Relaxed structures: P3121 Se(10-10) on R-3m B(10-11)

2 cells of Se(10-10) on 2 of B(10-11), with [0001] along [1-10-1]; the film is strained by +1.4% and −2.0% in the plane and +1.1% along its normal. The learned potential PET-MAD placed the film on the substrate, for up to three pairs of terminations. DFT then relaxed up to 6 Å on each side of the interface, with the rest of the substrate held and the rest of the film rigid, and the same atoms of each slab alone.

The interface (B96Se36), relaxed in r2SCAN+rVV10:
132
Lattice="2.448 4.4025 0 -7.344 4.4025 0 0 0 50.4" pbc="T T F"
B -2.446 2.673 6.804
B -4.895 5.48 6.755
B 0.001 5.48 6.755
B -4.894 7.075 6.804
B -0.899 1.881 7.193
B 0.896 1.88 7.191
B -3.347 6.283 7.193
B -1.552 6.282 7.191
B -3.322 3.313 8.117
B -1.572 3.313 8.118
B 1.574 3.313 8.117
B -5.786 4.809 8.051
B -4.008 4.809 8.052
B -0.89 4.809 8.051
B 0.888 4.809 8.052
B -4.02 7.715 8.118
B -1.005 1.838 8.983
B 1.007 1.838 8.983
B -3.453 6.241 8.983
B -1.441 6.24 8.983
B -4.896 5.313 9.467
B 0 5.313 9.467
B -2.448 2.693 9.554
B -4.896 7.095 9.554
B 0.001 2.365 10.59
B -2.447 6.767 10.59
B -4.896 4.169 10.683
B 0 4.169 10.683
B -3.453 3.222 11.166
B -1.443 3.222 11.166
B 1.443 3.222 11.166
B -3.891 7.624 11.166
B -0.871 1.752 12.013
B 0.871 1.753 12.013
B -3.319 6.155 12.013
B -1.577 6.155 12.013
B -5.767 4.649 12.093
B -4.025 4.649 12.093
B -0.871 4.649 12.093
B 0.871 4.649 12.093
B -3.453 3.18 12.94
B -1.443 3.18 12.94
B 1.443 3.18 12.94
B -3.891 7.583 12.94
B 0 2.237 13.442
B -2.448 6.639 13.442
B -4.896 4.024 13.533
B 0 4.024 13.533
B -2.448 3.739 14.588
B -4.896 8.141 14.588
B 0 1.123 14.68
B -2.448 5.526 14.68
B -5.901 4.583 15.182
B -3.891 4.583 15.182
B -1.005 4.583 15.182
B 1.005 4.583 15.182
B -3.319 3.114 16.028
B -1.577 3.114 16.028
B 1.577 3.114 16.028
B -4.025 7.516 16.028
B -0.871 1.608 16.109
B 0.871 1.608 16.109
B -3.319 6.01 16.109
B -1.577 6.01 16.109
B -5.901 4.541 16.955
B -3.891 4.541 16.955
B -1.005 4.541 16.955
B 1.005 4.541 16.955
B -4.871 7.988 17.444
B -2.475 3.608 17.465
B -2.448 5.373 17.538
B 0.001 0.989 17.551
B -4.791 5.058 18.638
B -0.11 5.152 18.597
B -4.813 6.839 18.646
B -2.526 2.532 18.731
B -1.075 1.563 19.049
B -6.27 5.899 19.038
B -3.409 5.949 19.353
B -1.486 5.972 19.369
B 1.505 2.956 19.906
B 0.893 4.495 19.881
B -5.804 4.472 20.018
B -1.507 2.973 20.087
B -0.808 4.482 20.122
B -4.114 7.401 20.123
B -4.057 4.487 20.227
B -3.253 2.985 20.273
B -0.82 1.487 20.765
B 0.825 1.511 20.762
B -3.761 6.01 21.138
B -1.14 5.884 21.168
B 0.344 4.966 21.439
B -5.245 6.863 21.445
B -5.176 5.093 21.505
B -2.131 2.306 21.571
Se -2.482 6.084 22.644
Se 1.06 3.552 22.843
Se -1.974 3.251 23.326
Se -5.165 4.111 23.275
Se -0.076 0.406 24.382
Se -2.245 1.569 24.919
Se -4.101 5.881 26.792
Se -0.46 3.6 26.897
Se -3.739 3.702 27.634
Se 0.012 1.427 27.778
Se 0.309 5.134 28.547
Se -3.363 7.335 28.547
Se 1.356 2.568 30.596
Se -2.316 4.769 30.596
Se -1.915 2.583 31.432
Se -5.587 4.784 31.432
Se 2.145 4.033 32.323
Se -1.527 6.234 32.323
Se -0.48 3.669 34.372
Se -4.152 5.87 34.372
Se -0.079 1.482 35.208
Se -3.751 3.684 35.208
Se 0.309 5.134 36.099
Se -3.363 7.335 36.099
Se 1.356 2.568 38.148
Se -2.316 4.769 38.148
Se -1.915 2.583 38.984
Se -5.587 4.784 38.984
Se 2.128 4.033 39.853
Se -1.544 6.234 39.853
Se -0.646 3.626 42.041
Se -4.318 5.827 42.041
Se -0.259 1.478 42.978
Se -3.931 3.679 42.978
Se 0.107 5.106 43.743
Se -3.565 7.308 43.743

The strained slab of P3121 Se(10-10) alone (Se36), relaxed in r2SCAN+rVV10:
36
Lattice="2.448 4.4025 0 -7.344 4.4025 0 0 0 34.56" pbc="T T F"
Se -2.022 4.724 6.918
Se -5.694 6.925 6.918
Se -1.64 2.545 7.758
Se -5.311 4.746 7.758
Se -1.298 6.201 8.62
Se -4.97 8.402 8.62
Se -0.387 3.619 10.772
Se -4.059 5.82 10.772
Se 0.024 1.432 11.63
Se -3.648 3.634 11.63
Se 0.355 5.102 12.49
Se -3.317 7.303 12.49
Se 1.402 2.536 14.539
Se -2.27 4.738 14.539
Se -1.868 2.551 15.376
Se -5.54 4.753 15.376
Se 2.191 4.001 16.266
Se -1.481 6.203 16.266
Se -0.434 3.637 18.316
Se -4.106 5.838 18.316
Se -0.032 1.451 19.152
Se -3.704 3.652 19.152
Se 0.355 5.102 20.042
Se -3.317 7.303 20.042
Se 1.402 2.536 22.091
Se -2.27 4.738 22.091
Se -1.868 2.551 22.928
Se -5.54 4.753 22.928
Se 2.174 4.001 23.796
Se -1.498 6.203 23.796
Se -0.6 3.594 25.985
Se -4.272 5.796 25.985
Se -0.212 1.446 26.922
Se -3.885 3.647 26.922
Se 0.153 5.075 27.687
Se -3.519 7.276 27.687
